Relaxed point defects in SrGd2O4 (Pnma)

Each is one defect in a periodic cell, named by the atoms that it adds and removes. Nearby atoms may have rearranged, and its site needn't be the most stable one. Unless it was free, the lattice is the bulk crystal's, which may come from another functional.

One interstitial Ni atom (Gd24NiO48Sr12), relaxed in r2SCAN with the lattice free:
85
Lattice="10.1959 0 -0.0269 10.1959 10.4302 -0.0269 20.3601 0 12.0835" pbc="T T T"
O 3.78 2.607 0.239
O 13.976 6.079 0.212
O 13.98 9.558 0.246
O 10.962 2.601 0.899
O 10.962 6.085 0.899
O 10.957 9.558 0.903
Gd 19.6 7.826 1.248
Gd 9.404 0.86 1.275
Gd 5.855 2.621 1.313
Gd 9.404 4.343 1.313
Gd 16.051 6.065 1.286
Gd 16.065 9.558 1.326
Sr 12.757 0.874 1.774
Sr 12.767 4.343 1.77
Sr 12.757 7.812 1.774
O 18.242 9.558 2.029
O 8.03 2.629 2.078
O 18.225 6.057 2.051
O 15.507 0.888 2.631
O 15.417 4.343 2.584
O 15.507 7.798 2.631
O 10.319 0.882 3.383
O 10.292 4.343 3.418
O 20.515 7.804 3.356
O 13.113 2.607 3.835
O 13.113 6.079 3.835
O 23.349 9.558 3.782
Sr 17.853 1.105 3.983
Sr 17.853 7.581 3.983
Sr 17.864 4.343 4.24
Gd 21.21 9.558 4.592
Gd 14.463 0.889 4.692
Gd 10.972 2.604 4.687
Gd 14.473 4.343 4.676
Gd 21.168 6.082 4.66
Gd 24.659 7.797 4.665
O 16.033 2.629 5.077
O 16.033 6.057 5.077
O 26.06 9.558 5.111
Ni 27.803 9.558 5.639
O 19.069 2.628 5.753
O 19.069 6.057 5.753
O 19.359 9.558 5.844
O 21.695 4.343 6.237
O 21.706 7.802 6.226
O 11.51 0.884 6.253
O 14.49 0.896 7.018
O 24.729 4.343 6.958
O 24.686 7.79 6.991
Gd 19.55 0.881 7.379
Gd 16.097 2.596 7.394
Gd 19.609 4.343 7.369
Gd 26.293 6.09 7.367
Gd 29.745 7.805 7.352
Gd 26.113 9.558 7.523
Sr 22.902 2.604 7.812
Sr 22.902 6.082 7.812
Sr 22.779 9.558 7.784
O 27.649 4.343 8.166
O 17.438 0.901 8.33
O 27.633 7.785 8.303
O 20.286 2.607 8.606
O 30.482 6.079 8.579
O 30.466 9.558 8.587
O 25.327 2.604 9.455
O 25.327 6.082 9.455
O 35.548 9.558 9.557
O 22.532 0.863 9.907
O 22.534 4.343 9.902
O 32.728 7.823 9.881
Sr 27.974 2.6 10.267
Sr 27.974 6.086 10.267
Sr 27.98 9.558 10.284
Gd 24.666 0.884 10.75
Gd 21.177 2.609 10.702
Gd 24.678 4.343 10.693
Gd 31.373 6.077 10.675
Gd 34.862 7.802 10.723
Gd 31.377 9.558 10.674
O 19.615 0.867 11.107
O 29.807 4.343 11.085
O 29.811 7.819 11.08
O 26.742 4.343 11.816
O 36.948 7.807 11.824
O 26.752 0.879 11.851
